Relaxed point defects in PbMg39O40 (Fmmm)

Each is one defect in a periodic cell, named by the atoms that it adds and removes. Nearby atoms may have rearranged, and its site needn't be the most stable one. Unless it was free, the lattice is the bulk crystal's, which may come from another functional.

One interstitial Mg atom (Mg79O80Pb2, charge +1, atomic moments summing to 0.6 μB), loosely relaxed in r2SCAN:
161
Lattice="-2.9975 0 -8.4822 11.99 0 0 2.9975 -15.0129 0" pbc="T T T"
Pb 5.806 -14.973 -8.47
Mg 8.99 -15.01 -8.469
O 7.578 -13.355 -8.461
O 10.401 -13.362 -8.467
Mg 8.99 -11.907 -8.474
O 7.5 -10.43 -8.47
O 10.484 -10.443 -8.473
Mg 8.994 -8.975 -8.481
Mg 6.004 -8.927 -8.48
O 4.501 -7.459 -8.48
O 4.504 -4.548 -8.481
Mg -0.004 -3.342 -8.468
Mg 5.997 -3.079 -8.476
O 4.574 -1.625 -8.47
O 7.416 -1.626 -8.476
Pb 0.187 -14.986 -8.442
Mg 2.996 -13.755 -7.702
O 8.997 -15 -6.369
Mg 1.481 -10.457 -6.361
Mg 4.514 -10.442 -6.362
O -0.006 -8.987 -6.353
O 2.998 -9.001 -6.357
O 6.004 -8.969 -6.354
O 8.995 -8.979 -6.357
Mg 1.494 -7.506 -6.355
Mg 4.504 -7.489 -6.354
Mg 7.498 -7.491 -6.355
Mg 10.487 -7.506 -6.356
O -0.004 -6.038 -6.355
O 3.004 -6.028 -6.354
O 6.001 -6.013 -6.359
O 8.987 -6.025 -6.358
Mg 1.506 -4.571 -6.35
Mg 10.472 -4.568 -6.35
Mg 4.508 -4.54 -6.355
Mg 7.495 -4.538 -6.355
O 3.004 -3.039 -6.363
O 8.988 -3.03 -6.357
Mg 10.442 -13.451 -6.317
Mg 7.551 -13.447 -6.318
O 2.996 -12.117 -6.336
O 11.956 -11.954 -6.322
O 6.033 -11.94 -6.318
O 8.995 -11.949 -6.324
Mg 10.482 -10.455 -6.338
Mg 7.512 -10.443 -6.341
O -0.012 -3.081 -6.331
O 6.005 -3.043 -6.345
Mg -1.493 -1.593 -6.284
Mg 1.476 -1.606 -6.31
Mg 4.519 -1.551 -6.335
Mg 7.486 -1.544 -6.322
O 2.985 -14.988 -6.214
O 6.029 -14.979 -6.11
O 11.952 -14.986 -6.082
Mg 4.717 -13.402 -6.05
Mg 1.275 -13.417 -6.042
Mg 9.008 -15.004 -4.289
O 1.495 -10.485 -4.256
O 4.487 -10.471 -4.266
Mg 2.99 -8.981 -4.256
O 1.495 -4.553 -4.251
O 4.506 -4.542 -4.252
Mg -0.029 -3.085 -4.251
Mg 3.004 -3.075 -4.275
Mg 6.024 -3.059 -4.263
O 1.485 -1.57 -4.261
O 4.521 -1.561 -4.27
O 7.505 -13.452 -4.22
O 10.486 -13.455 -4.217
Mg 2.988 -11.962 -4.186
Mg 9.005 -11.953 -4.22
Mg 6.047 -11.9 -4.203
Mg 11.944 -11.927 -4.173
O 10.49 -10.456 -4.231
O 7.515 -10.441 -4.242
Mg 6.002 -8.959 -4.248
Mg 9.002 -8.964 -4.244
Mg 11.987 -8.978 -4.245
O 1.496 -7.512 -4.249
O 4.498 -7.503 -4.248
O 7.499 -7.491 -4.243
O 10.49 -7.5 -4.244
Mg -0.006 -6.031 -4.247
Mg 3 -6.03 -4.247
Mg 6.003 -6.015 -4.246
Mg 8.991 -6.017 -4.245
O 7.502 -4.533 -4.25
O 10.477 -4.544 -4.249
Mg 8.985 -3.041 -4.236
O 7.49 -1.542 -4.226
O 10.482 -1.548 -4.216
Mg -0.012 -0.015 -4.219
Mg 3.037 -0.041 -4.161
O 1.47 -13.46 -4.129
O 4.523 -13.455 -4.135
Mg 8.956 -0.028 -4.116
Mg 1.417 -1.676 -2.265
Mg 4.585 -1.66 -2.273
O -0.008 -0.034 -2.271
O 6.006 -0.014 -2.312
Mg 7.494 -13.402 -2.15
O 6.011 -11.87 -2.194
Mg 4.465 -10.416 -2.167
Mg 7.538 -10.401 -2.159
O 3.001 -3.084 -2.191
O 3.015 -0.083 -2.183
O 11.978 -15.011 -2.069
Mg 10.495 -13.45 -2.126
Mg 13.463 -13.45 -2.099
Mg 4.525 -13.4 -2.122
O 2.97 -11.938 -2.124
O 9.021 -11.933 -2.133
O 11.977 -11.943 -2.114
Mg 1.486 -10.458 -2.128
Mg 10.495 -10.443 -2.12
O 2.987 -8.979 -2.142
O 5.997 -8.96 -2.137
O 9.005 -8.956 -2.127
O 11.99 -8.985 -2.127
Mg 1.494 -7.511 -2.136
Mg 4.498 -7.494 -2.137
Mg 7.499 -7.477 -2.132
Mg 10.493 -7.493 -2.13
O 2.997 -6.038 -2.137
O 6.003 -6.018 -2.134
O 8.993 -6.01 -2.126
O 11.983 -6.035 -2.134
Mg 1.489 -4.581 -2.143
Mg 4.507 -4.569 -2.143
Mg 7.504 -4.536 -2.136
Mg 10.48 -4.547 -2.137
O -0.035 -3.079 -2.15
O 6.029 -3.064 -2.145
O 8.991 -3.046 -2.134
Mg 7.512 -1.556 -2.128
Mg 10.464 -1.561 -2.123
Mg 2.999 -0.832 -0.418
Mg 6.002 -11.585 -0.191
O 4.546 -12.977 -0.098
O 7.451 -12.975 -0.087
O 1.553 -1.969 -0.073
Mg 2.958 -11.849 -0.004
Mg 9.035 -11.84 -0.004
O 4.488 -10.325 -0.005
O 7.509 -10.312 -0.001
Mg 2.991 -8.958 -0.001
Mg 5.997 -8.878 -0.001
O 4.495 -7.495 -0.002
O 10.494 -7.495 -0.001
O 13.485 -7.532 -0.004
Mg 2.994 -6.097 -0.002
Mg 11.986 -6.055 -0.003
Mg 6 -6.027 -0.001
Mg 8.995 -6.011 0
O 1.486 -4.665 -0.004
O 4.504 -4.656 -0.001
O 10.488 -4.557 -0.001
Mg 6.025 -3.139 -0.003
Mg 11.96 -3.142 -0.005
O 4.438 -1.967 -0.047

One interstitial Pb atom (Mg78O80Pb3, charge +2), loosely relaxed in r2SCAN:
161
Lattice="-2.9975 0 -8.4822 11.99 0 0 2.9975 -15.0129 0" pbc="T T T"
O 7.569 -13.37 -8.46
Mg 8.958 -11.885 -8.462
O 7.475 -10.428 -8.466
Mg -0.029 -8.945 -8.48
Mg 2.986 -8.865 -8.476
Mg 5.985 -8.919 -8.479
O 1.475 -7.49 -8.478
O 4.48 -7.458 -8.473
O 7.476 -7.49 -8.479
Mg -0.024 -6.08 -8.478
Mg 2.98 -6.023 -8.473
Mg 5.975 -6.015 -8.474
Mg 8.967 -6.049 -8.478
O -1.533 -4.628 -8.474
O 1.482 -4.634 -8.465
O 7.465 -4.552 -8.472
O 4.481 -4.547 -8.467
Mg -0.019 -3.295 -8.473
Mg 8.955 -3.154 -8.472
Mg 2.992 -3.147 -8.47
Mg 5.969 -3.097 -8.468
O -1.442 -1.87 -8.473
O 4.554 -1.626 -8.452
O 7.399 -1.62 -8.462
Pb 0.07 -15.007 -8.449
Pb 5.872 -14.981 -8.437
O 10.368 -13.364 -8.431
Mg 5.948 -0.024 -8.449
Mg 2.999 -13.429 -7.558
O 0.281 -0.085 -6.641
Mg 1.48 -10.394 -6.362
Mg 4.507 -10.422 -6.365
O -0.026 -8.962 -6.351
O 2.979 -8.97 -6.357
O 5.983 -8.971 -6.354
O 8.969 -8.965 -6.359
Mg 1.472 -7.486 -6.35
Mg 7.475 -7.491 -6.353
Mg 10.468 -7.493 -6.354
O 5.977 -6.017 -6.351
Mg 7.531 -13.455 -6.296
Mg 10.28 -13.448 -6.316
O 3.177 -11.953 -6.307
O 6.044 -11.966 -6.325
O 8.945 -11.942 -6.314
O 11.814 -11.819 -6.332
Mg 7.488 -10.432 -6.348
Mg 10.421 -10.396 -6.344
Mg 4.483 -7.481 -6.348
O -0.027 -6.029 -6.347
O 2.98 -6.018 -6.344
O 8.966 -6.032 -6.35
Mg 1.478 -4.579 -6.337
Mg 4.482 -4.55 -6.339
Mg 7.466 -4.569 -6.34
Mg 10.456 -4.593 -6.336
O -0.028 -3.086 -6.31
O 5.957 -3.06 -6.32
O 8.945 -3.098 -6.34
O 2.987 -3.048 -6.342
Mg -1.57 -1.727 -6.293
Mg 1.512 -1.659 -6.303
Mg 4.487 -1.564 -6.291
Mg 7.386 -1.641 -6.289
O 5.941 -0.002 -6.349
O 6.086 -15.011 -6.059
Pb 1.123 -13.567 -6.059
Mg 4.811 -13.476 -6.026
O 8.734 -0.272 -6.002
O 1.471 -10.497 -4.26
O 4.485 -10.45 -4.254
O 7.505 -10.424 -4.256
Mg 2.975 -8.961 -4.256
Mg 5.969 -0.028 -4.256
O 7.492 -13.459 -4.203
O 10.506 -13.46 -4.236
Mg 3.006 -11.927 -4.186
Mg 6.05 -11.867 -4.232
Mg 8.981 -11.929 -4.214
O 10.454 -10.429 -4.213
Mg 11.961 -8.952 -4.24
Mg 5.982 -8.943 -4.246
Mg 8.981 -8.94 -4.242
O 1.476 -7.505 -4.241
O 4.477 -7.498 -4.24
O 7.475 -7.489 -4.236
O 10.47 -7.486 -4.238
Mg -0.026 -6.026 -4.234
Mg 2.979 -6.03 -4.234
Mg 5.976 -6.022 -4.233
Mg 8.966 -6.02 -4.23
O 1.474 -4.546 -4.235
O 4.478 -4.546 -4.23
O 7.469 -4.549 -4.228
O 10.459 -4.532 -4.228
Mg -0.03 -3.089 -4.222
Mg 2.987 -3.093 -4.234
Mg 5.975 -3.086 -4.205
Mg 8.94 -3.085 -4.212
O 1.474 -1.553 -4.228
O 4.488 -1.574 -4.201
O 10.494 -1.52 -4.237
Mg 0.023 -0.065 -4.177
O 4.472 -13.519 -4.147
Mg 11.884 -11.85 -4.113
O 7.42 -1.607 -4.147
Mg 3.044 -0.073 -4.097
O 1.469 -13.486 -3.957
Mg 8.853 -0.141 -4.033
O 8.997 -15.006 -2.277
O 6.011 -11.848 -2.27
Mg 4.517 -13.403 -2.163
Mg 7.494 -13.394 -2.166
Mg 4.442 -10.388 -2.195
Mg 7.541 -10.373 -2.194
O 2.967 -3.098 -2.156
Mg 1.46 -1.668 -2.182
Mg 4.522 -1.668 -2.176
O -0.017 -0.062 -2.222
Mg 10.48 -13.441 -2.117
O 2.955 -11.928 -2.125
O 9.014 -11.926 -2.14
O 11.949 -11.932 -2.089
Mg 1.468 -10.44 -2.116
Mg 10.468 -10.418 -2.1
O 2.965 -8.974 -2.141
O 5.979 -8.958 -2.127
O 11.97 -8.976 -2.125
O 8.988 -8.942 -2.126
Mg 1.474 -7.502 -2.127
Mg 4.476 -7.488 -2.126
Mg 7.477 -7.471 -2.121
Mg 10.472 -7.482 -2.123
O 2.973 -6.037 -2.123
O 5.977 -6.02 -2.118
O 8.972 -6.008 -2.114
O 11.963 -6.023 -2.123
Mg 1.473 -4.584 -2.128
Mg 4.478 -4.58 -2.12
Mg 7.477 -4.553 -2.116
Mg 10.46 -4.551 -2.118
O -0.038 -3.059 -2.114
O 5.991 -3.08 -2.099
O 8.976 -3.047 -2.12
Mg 7.466 -1.597 -2.088
Mg 10.448 -1.584 -2.113
Mg 13.421 -13.431 -2.015
O 2.997 -0.077 -2.041
O 8.955 -0.021 -2.031
O 4.625 -13.024 -0.258
Mg 6.007 -11.533 -0.349
O 7.418 -13.042 -0.167
O 4.415 -1.914 -0.056
Mg 3.016 -0.646 -0.15
Mg 2.977 -11.833 -0.039
Mg 9.002 -11.846 -0.011
O 13.459 -10.437 0.001
O 4.472 -10.342 -0.004
O 7.508 -10.321 -0.03
Mg 11.969 -8.957 -0.002
O 13.464 -7.516 0

One interstitial Pb atom (Mg78O80Pb3, charge +1, atomic moments summing to 0.6 μB), loosely relaxed in r2SCAN:
161
Lattice="-2.9975 0 -8.4822 11.99 0 0 2.9975 -15.0129 0" pbc="T T T"
O 7.557 -13.368 -8.466
Mg 8.939 -11.871 -8.479
O 7.46 -10.425 -8.473
Mg 2.974 -8.858 -8.479
Mg 5.975 -8.923 -8.481
O 1.472 -7.472 -8.48
O 4.474 -7.456 -8.474
Mg -0.028 -6.079 -8.478
Mg 8.961 -6.052 -8.479
Mg 2.978 -6.019 -8.472
Mg 5.97 -6.018 -8.474
O -1.532 -4.653 -8.472
O 1.485 -4.636 -8.461
O 7.46 -4.575 -8.472
O 4.48 -4.548 -8.464
Mg -0.022 -3.314 -8.468
Mg 8.94 -3.161 -8.469
Mg 2.996 -3.138 -8.463
Mg 5.972 -3.099 -8.47
O 7.403 -1.675 -8.461
Mg 6 -0.02 -8.452
Pb 0.153 -14.968 -8.43
Pb 5.862 -14.978 -8.429
O 10.34 -13.294 -8.447
O 4.56 -1.623 -8.448
Mg 2.913 -13.523 -7.61
O 8.982 -15.006 -6.355
Mg 10.28 -13.401 -6.356
O 11.796 -11.724 -6.377
Mg 1.458 -10.4 -6.379
Mg 4.489 -10.439 -6.365
Mg 10.397 -10.37 -6.355
O 2.971 -8.966 -6.357
O 5.972 -8.972 -6.355
O 8.95 -8.958 -6.361
O -0.041 -8.929 -6.353
Mg 1.466 -7.484 -6.351
Mg 7.465 -7.494 -6.352
Mg 10.459 -7.485 -6.355
O 0.387 -0.04 -6.444
Mg 7.529 -13.455 -6.297
O 3.132 -11.964 -6.343
O 6.027 -11.966 -6.329
O 8.925 -11.924 -6.314
Mg 7.468 -10.437 -6.346
Mg 4.475 -7.486 -6.347
O -0.029 -6.024 -6.345
O 2.979 -6.017 -6.342
O 5.972 -6.021 -6.349
O 8.959 -6.044 -6.348
Mg 1.479 -4.576 -6.332
Mg 7.465 -4.575 -6.337
Mg 10.452 -4.597 -6.334
Mg 4.483 -4.546 -6.335
O -0.022 -3.091 -6.304
O 2.999 -3.051 -6.337
O 5.962 -3.066 -6.316
O 8.951 -3.144 -6.332
Mg -1.578 -1.734 -6.279
Mg 1.53 -1.66 -6.275
Mg 7.407 -1.652 -6.314
Mg 4.508 -1.552 -6.295
O 6.142 -14.999 -6.064
Pb 1.075 -13.561 -6.063
Mg 4.77 -13.49 -6.055
O 8.831 -0.403 -5.992
O 10.524 -13.464 -4.261
O 1.458 -10.488 -4.271
O 4.473 -10.45 -4.259
O 7.492 -10.424 -4.256
Mg 2.966 -8.968 -4.259
Mg 11.952 -8.951 -4.25
Mg 5.998 -0.023 -4.261
O 7.515 -13.456 -4.196
Mg 2.997 -11.943 -4.199
Mg 6.033 -11.891 -4.228
Mg 8.971 -11.932 -4.215
O 10.436 -10.422 -4.218
Mg 5.971 -8.952 -4.245
Mg 8.966 -8.942 -4.241
O 1.47 -7.503 -4.243
O 4.472 -7.496 -4.242
O 7.467 -7.489 -4.237
O 10.459 -7.487 -4.239
Mg -0.03 -6.026 -4.234
Mg 2.976 -6.029 -4.233
Mg 5.973 -6.022 -4.231
Mg 8.962 -6.021 -4.23
O 1.479 -4.553 -4.234
O 7.467 -4.554 -4.222
O 4.482 -4.548 -4.228
O 10.46 -4.548 -4.225
Mg -0.025 -3.091 -4.213
Mg 2.999 -3.087 -4.225
Mg 5.984 -3.079 -4.202
Mg 8.951 -3.085 -4.208
O 1.516 -1.579 -4.214
O 4.509 -1.573 -4.201
O 10.519 -1.562 -4.202
Mg 0.06 -0.064 -4.211
O 4.531 -13.487 -4.141
Mg 11.877 -11.842 -4.146
O 7.43 -1.613 -4.139
Mg 3.061 -0.059 -4.099
O 1.557 -13.536 -3.955
Mg 8.898 -0.166 -4.038
O 9.023 -15.003 -2.277
O 6.023 -11.835 -2.254
Mg 4.514 -13.391 -2.152
Mg 4.434 -10.397 -2.183
Mg 7.523 -10.382 -2.187
O 2.982 -3.109 -2.151
Mg 1.465 -1.672 -2.179
Mg 4.527 -1.653 -2.171
O 0.052 -0.08 -2.237
Mg 7.485 -13.398 -2.15
Mg 10.49 -13.448 -2.123
O 2.934 -11.899 -2.149
O 9.01 -11.93 -2.138
O 11.939 -11.929 -2.118
Mg 1.457 -10.437 -2.135
Mg 10.457 -10.423 -2.111
O 2.957 -8.962 -2.149
O 11.956 -8.972 -2.136
O 5.974 -8.947 -2.133
O 8.976 -8.943 -2.128
Mg 1.468 -7.502 -2.132
Mg 4.47 -7.489 -2.129
Mg 7.469 -7.473 -2.124
Mg 10.464 -7.485 -2.128
O 2.973 -6.037 -2.124
O 5.975 -6.017 -2.118
O 8.966 -6.013 -2.115
O 11.959 -6.031 -2.125
Mg 1.471 -4.584 -2.124
Mg 4.481 -4.576 -2.117
Mg 10.46 -4.553 -2.119
Mg 7.477 -4.549 -2.114
O -0.03 -3.086 -2.117
O 5.992 -3.076 -2.09
O 8.977 -3.057 -2.117
Mg 7.48 -1.588 -2.082
Mg 10.484 -1.58 -2.09
Mg 13.442 -13.429 -2.015
O 3.037 -0.089 -2.04
O 8.976 -0.022 -2.034
O 4.559 -12.884 -0.275
Mg 5.993 -11.528 -0.295
O 7.398 -13.042 -0.137
Mg 2.977 -0.7 -0.127
Mg 8.987 -11.853 -0.009
Mg 2.935 -11.794 -0.038
O 13.429 -10.398 -0.022
O 4.467 -10.281 -0.013
O 7.502 -10.312 -0.027
Mg 11.955 -8.952 -0.011
Mg 2.957 -8.929 -0.003
O 10.463 -7.494 0
O 13.454 -7.51 -0.004
O 1.533 -1.941 -0.005
O 4.41 -1.924 -0.028

O in place of one Mg atom (Mg77O81Pb2, charge +2), loosely relaxed in r2SCAN:
160
Lattice="-2.9975 0 -8.4822 11.99 0 0 2.9975 -15.0129 0" pbc="T T T"
O 1.528 -13.5 -8.481
O 4.505 -13.516 -8.48
O 7.413 -13.291 -8.452
Mg 0.031 -11.874 -8.465
Mg 5.986 -11.887 -8.471
Mg 9 -11.948 -8.477
O 1.518 -10.488 -8.478
O 4.499 -10.492 -8.481
O 7.501 -10.465 -8.478
O 10.503 -10.467 -8.479
Mg 0.001 -8.969 -8.477
Mg 3.003 -8.987 -8.478
Mg 6.003 -8.974 -8.479
Mg 8.993 -8.982 -8.475
O 1.496 -7.51 -8.477
O 4.495 -7.518 -8.478
O 7.492 -7.503 -8.477
O 10.489 -7.499 -8.476
Mg 2.993 -6.052 -8.473
Mg -0.009 -6.029 -8.474
Mg 5.989 -6.024 -8.474
Mg 8.981 -6.035 -8.476
O 4.479 -4.557 -8.475
O -1.503 -4.518 -8.475
O 1.469 -4.537 -8.47
O 7.48 -4.532 -8.476
Mg -0.011 -3.082 -8.475
Mg 8.999 -3.127 -8.474
Mg 5.973 -3.034 -8.475
O 7.599 -1.687 -8.458
O -1.478 -1.503 -8.478
O 1.481 -1.515 -8.477
Mg 0.028 -0.002 -8.477
Mg 2.937 -3.16 -8.436
O 4.336 -1.782 -8.338
O 3.019 -11.993 -6.38
O 9.001 -11.982 -6.359
O 12.009 -11.997 -6.362
Mg 4.51 -10.471 -6.35
Mg 7.5 -10.476 -6.354
Mg 10.497 -10.471 -6.353
O 0.006 -8.999 -6.358
O 3.003 -9.005 -6.357
O 5.998 -9.002 -6.357
O 8.997 -8.998 -6.355
Mg 1.496 -7.507 -6.352
Mg 4.496 -7.509 -6.354
Mg 7.492 -7.507 -6.355
Mg 10.488 -7.504 -6.353
O -0.008 -6.01 -6.352
O 2.986 -6.021 -6.354
O 5.988 -6.017 -6.353
O 8.988 -6.008 -6.356
Mg 4.48 -4.545 -6.351
Mg 7.484 -4.539 -6.354
O -0.008 -3.014 -6.366
O 0.002 0.001 -6.375
O 11.986 -15.005 -6.345
Mg 4.497 -13.464 -6.325
Mg 7.573 -13.473 -6.316
Mg 10.407 -13.468 -6.337
Mg 1.545 -13.437 -6.332
O 5.992 -11.997 -6.345
Mg 1.509 -10.465 -6.348
Mg 1.482 -4.546 -6.328
Mg 10.483 -4.54 -6.343
O 2.953 -3.042 -6.314
O 5.988 -3.035 -6.341
O 8.996 -3.01 -6.349
Mg -1.471 -1.566 -6.324
Mg 1.48 -1.556 -6.317
Mg 4.551 -1.552 -6.289
Mg 7.401 -1.546 -6.333
O 3.01 0 -6.324
O 5.996 -0.005 -6.236
Mg 2.988 -15.004 -4.278
Mg 11.975 -15.007 -4.335
O 1.537 -13.469 -4.278
Mg 3.025 -11.955 -4.254
Mg 6.014 -11.975 -4.253
Mg 11.999 -11.964 -4.263
Mg 8.984 -3.05 -4.259
O 10.484 -1.504 -4.253
Mg 8.997 -15.009 -4.244
O 4.509 -13.509 -4.241
O 7.489 -13.5 -4.219
O 10.5 -13.485 -4.24
Mg 9.005 -11.973 -4.222
O 1.514 -10.491 -4.241
O 4.509 -10.499 -4.24
O 7.502 -10.502 -4.237
O 10.5 -10.495 -4.24
Mg 3.002 -8.986 -4.239
Mg 6.001 -8.994 -4.24
Mg 8.996 -8.993 -4.24
Mg 11.991 -8.985 -4.238
O 1.497 -7.504 -4.237
O 4.494 -7.511 -4.236
O 7.492 -7.511 -4.237
O 10.49 -7.504 -4.238
Mg -0.009 -6.019 -4.232
Mg 2.99 -6.025 -4.237
Mg 5.988 -6.031 -4.24
Mg 8.986 -6.025 -4.237
O 1.481 -4.513 -4.225
O 4.48 -4.525 -4.233
O 7.48 -4.52 -4.233
O 10.485 -4.512 -4.237
Mg 5.968 -3.068 -4.237
Mg -0.015 -3.032 -4.221
Mg 2.981 -3.047 -4.242
O 1.49 -1.493 -4.237
O 4.478 -1.525 -4.212
O 7.501 -1.518 -4.212
Mg 3.008 0 -4.202
O 12.247 -14.733 -2.431
O 3.029 -14.993 -2.163
Mg 4.555 -13.455 -2.167
Mg 7.486 -13.461 -2.152
Mg 13.551 -13.309 -2.171
Mg 7.428 -1.718 -2.176
Mg 1.512 -1.551 -2.165
O 5.953 -0.016 -2.17
Mg 10.586 -13.432 -2.145
O 3.051 -11.969 -2.129
O 6.011 -12 -2.104
O 9.003 -12.005 -2.12
O 12.015 -11.942 -2.115
Mg 4.512 -10.467 -2.13
Mg 7.505 -10.478 -2.13
Mg 10.501 -10.464 -2.12
Mg 1.503 -10.434 -2.123
O 3.003 -8.993 -2.117
O 5.999 -9.009 -2.118
O 8.995 -9.006 -2.119
O 11.993 -8.983 -2.12
Mg 1.495 -7.495 -2.119
Mg 4.495 -7.509 -2.12
Mg 7.494 -7.519 -2.12
Mg 10.488 -7.503 -2.119
O 2.988 -6.01 -2.115
O 5.984 -6.026 -2.115
O 8.986 -6.026 -2.119
O 11.982 -6.003 -2.113
Mg 4.478 -4.554 -2.125
Mg 7.485 -4.584 -2.114
Mg 1.484 -4.535 -2.125
Mg 10.478 -4.539 -2.119
O 5.946 -3.05 -2.114
O 8.973 -3.06 -2.128
O -0.009 -2.995 -2.121
O 2.976 -3.016 -2.101
Mg 4.441 -1.56 -2.147
Mg 10.391 -1.551 -2.137
O 2.993 -0.001 -2.103
O 8.57 -0.406 -1.296
O 13.586 -13.32 -0.016
Mg 6.013 -11.93 0.001
Pb 6.216 -0.014 -0.027
Pb 11.859 0.001 -0.019

O in place of one Mg atom (Mg77O81Pb2, charge -2), relaxed in r2SCAN:
160
Lattice="-2.9975 0 -8.4822 11.99 0 0 2.9975 -15.0129 0" pbc="T T T"
Mg 0.04 -11.892 -8.476
Mg 5.952 -11.907 -8.474
Mg 0.001 -8.964 -8.479
Mg 2.998 -8.997 -8.48
Mg 5.991 -8.985 -8.48
Mg 8.989 -8.954 -8.477
O -1.495 -7.48 -8.474
O 1.497 -7.508 -8.477
O 4.489 -7.542 -8.476
O 7.491 -7.514 -8.473
Mg 2.994 -6.057 -8.469
Mg 5.994 -6.071 -8.465
Mg -0.003 -6.022 -8.47
Mg 8.993 -6.041 -8.466
O 4.486 -4.679 -8.463
O 7.499 -4.669 -8.461
O -1.485 -4.567 -8.465
O 1.482 -4.577 -8.467
Mg -0.003 -3.062 -8.471
O -1.409 -1.64 -8.473
O 1.406 -1.646 -8.472
Mg -0.002 -0.002 -8.474
Mg 5.996 -3.183 -8.447
Mg 2.935 -3.141 -8.438
Mg 9.052 -3.133 -8.438
O 4.482 -2.004 -8.382
O 7.506 -1.999 -8.377
Mg 1.5 -13.466 -6.379
Mg 4.506 -13.491 -6.359
Mg 7.557 -13.468 -6.37
Mg 10.409 -13.441 -6.391
O 5.978 -11.959 -6.351
O 3.008 -11.947 -6.355
O 12.006 -11.932 -6.366
Mg 1.508 -10.475 -6.351
Mg 4.492 -10.488 -6.352
Mg 7.483 -10.478 -6.365
Mg 10.491 -10.465 -6.365
O 0.007 -8.97 -6.356
O 2.998 -8.985 -6.36
O 5.985 -8.991 -6.353
O 8.989 -8.968 -6.352
Mg 7.425 -1.577 -6.354
Mg -1.502 -1.536 -6.355
O -0.001 -0.004 -6.369
O 8.978 -11.913 -6.331
Mg 1.498 -7.505 -6.349
Mg 4.493 -7.515 -6.35
Mg 7.491 -7.511 -6.348
Mg 10.491 -7.501 -6.347
O 5.99 -6.052 -6.337
O 0.002 -6.023 -6.346
O 2.987 -6.04 -6.343
O 9 -6.032 -6.338
Mg 1.486 -4.531 -6.322
Mg 4.485 -4.544 -6.338
Mg 7.499 -4.546 -6.335
Mg 10.502 -4.533 -6.32
O -0.004 -3.052 -6.317
O 2.959 -3.081 -6.309
O 5.995 -3.112 -6.262
O 9.028 -3.079 -6.304
Mg 4.559 -1.57 -6.342
Mg 1.504 -1.53 -6.342
O 5.999 -0.01 -6.26
O 9.023 -0.005 -6.197
O 2.975 -0.007 -6.148
Mg 2.978 -14.993 -4.292
Mg 9.011 -14.998 -4.271
Mg 11.974 -15.003 -4.285
O 1.531 -13.407 -4.302
O 10.466 -13.399 -4.293
Mg 3.011 -11.975 -4.265
Mg 5.996 -12 -4.256
Mg 8.978 -11.966 -4.255
Mg 11.988 -11.961 -4.277
O 1.512 -10.44 -4.254
O 10.484 -10.438 -4.255
O 4.501 -13.462 -4.244
O 7.482 -13.456 -4.23
O 4.498 -10.466 -4.247
O 7.482 -10.465 -4.247
Mg 2.999 -8.989 -4.243
Mg 5.992 -9.002 -4.245
Mg 8.988 -8.993 -4.249
Mg 11.99 -8.984 -4.243
O 1.501 -7.496 -4.237
O 4.492 -7.512 -4.235
O 7.488 -7.516 -4.236
O 10.493 -7.5 -4.238
Mg 0.002 -6.015 -4.228
Mg 2.995 -6.016 -4.233
Mg 5.99 -6.026 -4.236
Mg 8.992 -6.025 -4.228
O 4.485 -4.559 -4.221
O 7.49 -4.568 -4.22
O 10.505 -4.554 -4.222
O 1.494 -4.545 -4.223
Mg 0.002 -3.017 -4.224
Mg 2.992 -3.02 -4.233
Mg 5.989 -3.043 -4.209
Mg 8.995 -3.047 -4.23
O 4.49 -1.562 -4.213
O 7.519 -1.56 -4.188
O 1.492 -1.543 -4.227
O 10.475 -1.542 -4.202
Mg 3.007 0 -4.186
O 11.992 -14.492 -2.432
O 3.019 -14.989 -2.338
O 8.972 -15.001 -2.319
O 11.991 -11.815 -2.188
Mg 4.503 -13.481 -2.129
Mg 7.484 -13.482 -2.124
Mg 10.472 -13.301 -2.136
Mg 13.51 -13.297 -2.142
O 5.992 -11.959 -2.148
O 3.027 -11.921 -2.148
O 8.961 -11.928 -2.146
Mg 4.505 -10.482 -2.14
Mg 7.482 -10.486 -2.141
Mg 1.5 -10.425 -2.132
Mg 10.489 -10.43 -2.134
O 3.004 -8.968 -2.126
O 5.99 -8.993 -2.124
O 8.983 -8.986 -2.131
O 11.992 -8.939 -2.13
Mg 1.5 -7.489 -2.12
Mg 4.494 -7.508 -2.123
Mg 7.491 -7.525 -2.123
Mg 10.491 -7.506 -2.121
O 8.991 -6.072 -2.12
O 2.996 -6.023 -2.114
O 5.984 -6.047 -2.116
O 11.998 -6.025 -2.116
Mg 7.491 -4.591 -2.104
Mg 10.494 -4.579 -2.104
Mg 1.505 -4.525 -2.125
Mg 4.483 -4.537 -2.125
O 8.993 -3.184 -2.147
O 0.02 -3.068 -2.117
O 2.993 -3.056 -2.134
O 5.971 -3.085 -2.113
Mg 7.502 -1.706 -2.066
Mg 10.481 -1.697 -2.074
Mg 1.5 -1.521 -2.12
Mg 4.488 -1.533 -2.114
O 2.996 -0.002 -2.105
O 8.991 -0.544 -1.424
O 4.58 -13.374 -0.006
O 7.406 -13.382 -0.003
O 10.509 -13.08 -0.027
O 13.468 -13.066 -0.021
Mg 5.997 -11.955 -0.002
Mg 11.983 -11.843 -0.018
O 7.484 -10.454 -0.004
O 4.506 -10.439 -0.004
O 10.48 -10.368 -0.003
O 13.495 -10.353 -0.002
Pb 6.359 -0.024 -0.016
Pb 11.615 -0.019 -0.036
